Relaxed surfaces of LaCa2MoNO5 (P21)

Miller indices refer to the conventional cell with roughly a = 5.6 Å, b = 5.8 Å, c = 8.1 Å, beta = 90.1°. A slab's termination, or an adsorbate's site, needn't be the most stable one. Unless it was free, the lattice is the bulk crystal's, which may come from another functional.

A (001) slab (8 Ca, 4 La, 4 Mo, 4 N and 20 O atoms), relaxed in r2SCAN with the first 17 atoms held:
40
Lattice="5.6743 0 0 0 5.8564 0 0 0 30.5751" pbc="T T F"
La 4.133 0.267 12.087
La 1.655 3.195 12.146
N 4.822 2.793 12.318
O 3.261 4.557 13.645
O 2.686 1.86 13.786
Mo 4.454 2.893 14.082
Ca 1.453 5.85 14.326
O 0.332 3.86 14.538
O 5.152 1.212 14.62
O 3.737 3.328 15.955
Ca 1.627 2.633 16.123
Ca 4.218 5.561 16.245
O 2.108 0.4 16.413
O 0.693 4.14 17.749
O 5.512 0.932 17.83
Ca 4.391 2.922 18.043
Mo 1.391 5.821 18.286
O 3.731 3.316 7.866
Ca 1.753 2.58 8.243
O 1.934 0.354 8.265
Ca 3.98 5.445 8.261
O 5.377 0.85 9.715
O 0.667 4.077 9.688
Ca 4.385 2.892 9.908
Mo 1.3 5.801 10.125
O 3.12 4.804 10.424
O 2.477 1.667 10.5
N 0.985 5.748 11.915
O 3.158 4.767 18.617
O 2.607 1.612 18.709
N 1.044 5.744 20.064
La 4.161 0.24 20.28
N 4.934 2.813 20.325
La 1.724 3.183 20.253
O 2.82 1.765 21.783
O 3.181 4.421 21.874
Mo 4.532 2.956 22.023
Ca 1.452 0.105 22.539
O 0.173 4.065 22.592
O 5.222 1.37 22.659

A (010) slab (8 Ca, 4 La, 4 Mo, 4 N and 20 O atoms), relaxed in r2SCAN with the first 16 atoms held:
40
Lattice="5.6743 0 0 -0.0569 8.1355 0 0 0 26.9355" pbc="T T F"
Ca 1.513 4.129 11.752
N 4.708 7.934 11.913
Ca 4.278 2.209 12.041
Mo 4.34 6.17 12.012
La 1.541 8.106 12.315
O 3.623 4.297 12.447
O 0.219 5.714 12.98
O 0.579 2.503 13.259
O 3.147 6.607 13.676
O 3.046 1.67 13.908
Ca 4.104 4.007 14.68
N 0.909 0.201 14.841
Mo 1.277 1.966 14.94
Ca 1.34 5.926 14.969
La 4.076 0.029 15.243
O 1.994 3.839 15.376
O 3.444 6.234 8.136
O 2.773 1.934 8.154
Ca 3.887 4.097 8.898
Ca 1.347 6.014 9.005
N 0.905 0.179 9.125
La 4.023 7.985 9.243
Mo 1.394 1.881 9.346
O 1.73 3.932 9.472
O 5.26 2.401 9.75
O 5.063 5.624 10.364
O 2.34 1.749 10.944
O 2.552 6.48 10.956
O 4.985 5.827 15.945
O 5.424 2.42 15.987
O 2.543 1.53 16.578
O 2.612 6.506 16.73
Ca 1.583 3.814 17.634
Mo 4.418 6.024 17.709
Ca 4.424 2.182 18.125
La 1.461 8.082 18.107
N 4.367 7.772 18.172
O 3.619 4.462 18.382
O 0.414 5.671 18.368
O 0.823 1.967 18.746

A (102) slab (16 Ca, 8 La, 8 Mo, 8 N and 40 O atoms), relaxed in r2SCAN with the first 34 atoms held:
80
Lattice="5.8564 0 0 0 13.9172 0 0 0 29.6442" pbc="T T F"
Ca 2.922 13.865 12.213
Mo 2.893 6.895 12.354
Ca 2.633 10.382 12.357
La 3.195 3.43 12.463
O 0.932 12.831 12.696
O 0.4 10.161 12.873
O 4.14 12.09 13.13
O 1.212 6.642 13.198
O 3.328 8.572 13.454
O 3.86 5.902 13.631
La 0.267 1.385 13.864
Ca 5.561 8.351 13.97
Mo 5.821 11.838 13.974
Ca 5.85 4.868 14.114
O 1.86 3.553 14.397
N 2.793 0.961 14.454
O 4.557 3.003 14.618
O 1.629 11.125 15.026
O 4.788 10.576 15.248
N 5.721 13.168 15.19
Ca 2.922 9.261 15.53
Mo 2.893 2.291 15.671
Ca 2.633 5.778 15.674
La 3.195 12.744 15.78
O 0.932 8.227 16.013
O 0.4 5.557 16.19
O 4.14 7.486 16.447
O 1.212 2.039 16.515
O 3.328 3.968 16.771
O 3.86 1.298 16.948
La 0.267 10.698 17.181
Ca 5.561 3.747 17.287
Mo 5.821 7.234 17.291
Ca 5.85 0.264 17.431
N 2.833 11.005 7.767
O 1.668 6.51 8.686
Ca 3.008 4.754 8.825
O 4.542 6.305 8.769
La 3.171 8.009 9.101
Ca 2.494 1.403 9.351
O 1.153 3.432 9.443
Mo 2.738 11.55 9.35
O 0.394 0.87 9.553
O 4.156 2.916 9.752
O 3.359 13.281 9.802
O 1.037 11.317 10.018
O 3.824 10.441 10.343
La 0.23 6.01 10.42
Mo 5.809 2.552 10.545
Ca 5.565 13.125 10.701
Ca 5.825 9.472 10.871
O 1.827 8.199 11.057
N 2.828 5.555 11.166
O 4.546 7.67 11.302
O 1.735 1.742 11.655
O 4.792 1.188 11.876
N 5.744 3.748 11.89
N 2.816 10.381 17.755
O 1.864 12.941 17.769
O 4.663 12.387 17.989
O 1.618 6.459 18.342
N 5.756 8.574 18.478
O 4.755 5.93 18.587
Ca 2.897 4.657 18.773
Ca 2.637 1.004 18.943
Mo 2.881 11.576 19.099
La 3.159 8.119 19.224
O 0.896 3.687 19.301
O 3.965 2.811 19.627
O 0.43 0.848 19.842
O 1.228 11.212 19.892
O 3.322 13.258 20.091
O 4.081 10.696 20.201
Mo 5.666 2.578 20.294
Ca 5.422 12.725 20.293
La 0.243 6.12 20.544
Ca 0.079 9.375 20.819
O 1.613 7.824 20.875
O 4.596 7.618 20.959
N 5.762 3.124 21.877
